Relaxed point defects in Cs3BiO (Cm)

Each is one defect in a periodic cell, named by the atoms that it adds and removes. Nearby atoms may have rearranged, and its site needn't be the most stable one. Unless it was free, the lattice is the bulk crystal's, which may come from another functional.

One interstitial H atom (Bi12Cs36HO12, charge +1), loosely relaxed in r2SCAN+rVV10:
61
Lattice="3.9345 0 10.7239 -9.3018 -9.8495 5.4332 9.3018 -9.8495 -5.4332" pbc="T T T"
Cs 9.233 -9.91 -5.358
O 4.841 -11.386 -2.492
O 4.826 -8.295 -2.481
Cs 9.446 -10.009 -1.375
Cs 3.666 -13.36 -0.895
Cs 3.553 -6.318 -0.933
Cs 5.614 -9.827 0.068
O 0.353 -9.869 0.306
Cs -0.249 -12.865 0.552
Cs -0.249 -6.811 0.576
Bi 1.586 -16.452 1.722
Bi 7.217 -13.119 1.71
Bi 1.869 -9.853 1.7
Bi 7.325 -6.563 1.777
Bi 1.588 -3.268 1.766
H 3.007 -16.547 2.897
O 1.213 -11.413 2.894
Cs 9.558 -9.92 2.871
Cs -1.699 -9.814 2.924
O 1.175 -8.311 2.897
Cs 3.538 -6.476 3.124
Cs 3.526 -13.248 3.226
Cs -2.152 -3.427 3.152
Cs -2.153 -16.336 3.254
Cs -5.443 -9.912 4.007
Cs 5.834 -9.795 3.964
Cs 0.026 -6.277 4.479
Cs 5.632 -3.596 4.457
Cs -0.084 -13.298 4.552
Cs 1.971 -9.827 5.453
O 7.97 -9.839 5.628
O -3.315 -9.851 5.675
Cs 1.745 -16.693 5.83
Cs 7.361 -12.862 5.873
Cs -3.878 -6.824 5.923
Cs 7.366 -6.798 5.911
Cs 1.773 -3.079 5.939
Cs -3.93 -12.933 5.962
Bi 9.462 -9.834 7.047
Bi -1.826 -9.874 7.094
Bi 3.592 -6.581 7.135
Bi 3.539 -13.143 7.157
O 3.146 -18.139 8.25
O -2.571 -11.389 8.296
Cs -5.353 -9.891 8.333
Cs 5.894 -9.872 8.252
O -2.491 -8.304 8.264
O 3.128 -1.532 8.277
Cs 5.449 -16.289 8.51
Cs -0.137 -6.478 8.503
Cs 5.486 -3.367 8.494
Cs -0.164 -13.126 8.587
Cs 2.164 -9.8 9.352
Cs 1.719 -16.168 9.658
Cs 1.964 -3.609 9.839
Cs -3.558 -6.306 9.94
Cs -1.704 -9.88 10.843
O -6.967 -9.851 11.079
Bi -5.474 -9.849 12.501
Bi -0.153 -6.599 12.51
Bi -0.061 -13.145 12.558

One interstitial H atom (Bi12Cs36HO12, charge -1), loosely relaxed in r2SCAN+rVV10:
61
Lattice="3.9345 0 10.7239 -9.3018 -9.8495 5.4332 9.3018 -9.8495 -5.4332" pbc="T T T"
O 4.846 -8.417 -2.425
O 4.699 -11.485 -2.331
Cs 9.491 -9.813 -1.39
Cs 3.742 -6.314 -0.989
Cs 3.71 -13.422 -0.673
Cs -0.178 -19.485 0.111
Cs 5.638 -9.852 0.1
O 0.348 -9.814 0.314
Cs -0.225 -12.819 0.524
Cs -0.179 -6.753 0.533
Bi 1.864 -9.828 1.706
Bi 7.292 -6.574 1.66
Bi 1.753 -16.376 1.79
Bi 7.263 -13.136 1.8
Bi 1.571 -3.22 1.807
Cs -2.092 -16.422 2.907
O 1.15 -11.364 2.899
O 1.215 -8.259 2.89
Cs -1.699 -9.833 2.954
Cs 9.664 -9.675 3.062
Cs 3.59 -6.446 3.136
Cs 3.509 -13.145 3.229
Cs -2.165 -3.369 3.233
Cs 5.877 -9.959 4.034
Cs -5.504 -9.895 4.115
Cs 5.577 -16.124 4.334
Cs -0.103 -13.483 4.392
Cs 0.06 -6.203 4.452
Cs 5.737 -3.628 4.598
Cs 1.927 -9.796 5.441
O 7.963 -10.021 5.719
O -3.304 -9.899 5.71
H 10.417 -8.235 5.733
Cs 7.637 -6.935 5.804
Cs 1.794 -16.642 5.871
Cs -3.804 -6.855 5.9
Cs 7.376 -12.982 6.031
Cs -3.911 -12.938 6.014
Cs 1.731 -2.971 5.966
Bi 3.568 -13.018 7.099
Bi 9.486 -9.988 7.123
Bi -1.8 -9.9 7.117
Bi 3.615 -6.527 7.115
O 3.332 -18.057 8.149
O -2.505 -11.422 8.332
Cs -5.362 -9.892 8.343
Cs 5.975 -9.872 8.273
O -2.451 -8.323 8.289
O 3.153 -1.469 8.291
Cs 5.618 -16.223 8.465
Cs -0.133 -13.21 8.52
Cs -0.118 -6.457 8.568
Cs 5.477 -3.364 8.603
Cs 2.208 -9.758 9.314
Cs 2.15 -15.894 9.642
Cs 1.906 -3.436 9.893
Cs -1.664 -9.829 10.861
O -6.892 -9.822 11.059
Bi -5.39 -9.852 12.471
Bi -0.015 -6.631 12.537
Bi -0.079 -13.089 12.552

One interstitial H atom (Bi12Cs36HO12, atomic moments summing to 0.4 μB), loosely relaxed in r2SCAN+rVV10:
61
Lattice="3.9345 0 10.7239 -9.3018 -9.8495 5.4332 9.3018 -9.8495 -5.4332" pbc="T T T"
Cs 9.262 -9.881 -5.396
O 4.803 -11.395 -2.465
O 4.844 -8.315 -2.479
Cs 9.422 -9.939 -1.436
Cs 3.637 -13.401 -0.896
Cs 3.596 -6.312 -0.931
Cs 5.61 -9.822 0.064
O 0.346 -9.885 0.307
Cs -0.274 -12.945 0.572
Cs -0.249 -6.83 0.561
Bi 1.446 -16.501 1.749
Bi 7.238 -13.099 1.73
Bi 1.859 -9.883 1.703
Bi 7.277 -6.557 1.765
Bi 1.571 -3.296 1.774
O 1.191 -11.435 2.9
Cs 9.571 -9.895 2.859
Cs -1.707 -9.847 2.928
O 1.178 -8.328 2.893
H 3.353 -16.471 2.999
Cs 3.523 -6.48 3.143
Cs -2.172 -16.268 3.201
Cs 3.504 -13.367 3.186
Cs -2.154 -3.4 3.19
Cs -5.459 -9.831 4.031
Cs 5.825 -9.839 3.971
Cs -0.032 -6.299 4.451
Cs 5.628 -3.574 4.474
Cs -0.047 -13.361 4.552
Cs 1.964 -9.832 5.444
O 7.969 -9.842 5.629
Cs 1.812 -16.691 5.738
O -3.319 -9.834 5.684
Cs 7.367 -12.869 5.891
Cs 7.391 -6.815 5.901
Cs 1.731 -3.084 5.911
Cs -3.946 -12.904 5.965
Cs -3.952 -6.801 6.049
Bi 3.55 -13.09 7.14
Bi -1.812 -9.873 7.084
Bi 9.465 -9.864 7.051
Bi 3.612 -6.59 7.142
O 3.147 -18.165 8.178
O 3.102 -1.561 8.235
O -2.559 -11.379 8.295
Cs 5.916 -9.872 8.263
Cs -5.374 -9.793 8.338
O -2.423 -8.292 8.268
Cs 5.392 -16.3 8.545
Cs -0.101 -6.468 8.522
Cs 5.474 -3.366 8.521
Cs -0.177 -13.13 8.574
Cs 2.165 -9.856 9.357
Cs 1.714 -16.163 9.583
Cs 1.967 -3.567 9.863
Cs -3.472 -6.269 9.999
Cs -1.727 -9.832 10.837
O -6.999 -9.892 11.048
Bi -5.49 -9.891 12.45
Bi -0.132 -13.083 12.536
Bi -0.105 -6.579 12.571
